Relaxed structures from a DFT study of gaseous AlCl3(NMe3); name: trichloro(trimethylamine)aluminium

They can include metastable forms and fragments. An ion may have rearranged or come apart. Learned potentials proposed many of the starting structures.

The neutral form of AlCl3(NMe3) (1 Al, 3 C, 3 Cl, 9 H and 1 N atoms, singlet), relaxed in ωB97X-D3(BJ):
17
pbc="F F F"
Al 1.204 -0.966 1.009
Cl 2.861 -1.197 -0.286
Cl 0.166 -2.757 1.442
Cl 1.556 0.278 2.684
C -0.45 -0.695 -1.298
N -0.098 0.078 -0.082
C 0.517 1.371 -0.473
C -1.319 0.328 0.722
H -0.894 -1.653 -1
H 0.461 -0.889 -1.879
H -1.168 -0.125 -1.909
H -0.197 1.958 -1.073
H 1.424 1.176 -1.059
H 0.788 1.929 0.432
H -1.759 -0.633 1.019
H -2.047 0.904 0.128
H -1.048 0.891 1.624

The cation of AlCl3(NMe3) (1 Al, 3 C, 3 Cl, 9 H and 1 N atoms, charge +1, doublet), relaxed in ωB97X-D3(BJ):
17
pbc="F F F"
Al -0.189 2.85 1.947
Cl -0.635 4.313 3.297
Cl -1.298 1.085 1.812
Cl 1.379 2.953 0.59
C 1.353 -0.863 0.044
N 0.046 -0.845 -0.567
C -0.268 0.151 -1.565
C -0.92 -1.864 -0.232
H 2.104 -1.074 -0.739
H 1.566 0.139 0.452
H 1.399 -1.627 0.829
H 0.525 0.906 -1.612
H -1.232 0.616 -1.309
H -0.378 -0.355 -2.542
H -1.854 -1.703 -0.783
H -1.104 -1.831 0.855
H -0.493 -2.852 -0.477

The anion of AlCl3(NMe3) (1 Al, 3 C, 3 Cl, 9 H and 1 N atoms, charge -1, doublet), relaxed in ωB97X-D3(BJ):
17
pbc="F F F"
Al 1.191 -0.88 1.079
Cl 2.787 -1.193 -0.359
Cl 0.077 -2.717 1.383
Cl 2.134 -0.394 2.979
C -0.648 -1.248 -2.111
N 0.075 0.411 0.477
C 0.54 1.583 -0.217
C -1.285 0.543 0.93
H -1.035 -1.989 -1.409
H 0.425 -1.227 -2.308
H -1.254 -0.371 -2.352
H -0.088 1.812 -1.106
H 1.572 1.438 -0.574
H 0.531 2.494 0.424
H -1.618 -0.38 1.43
H -1.984 0.733 0.086
H -1.418 1.383 1.65
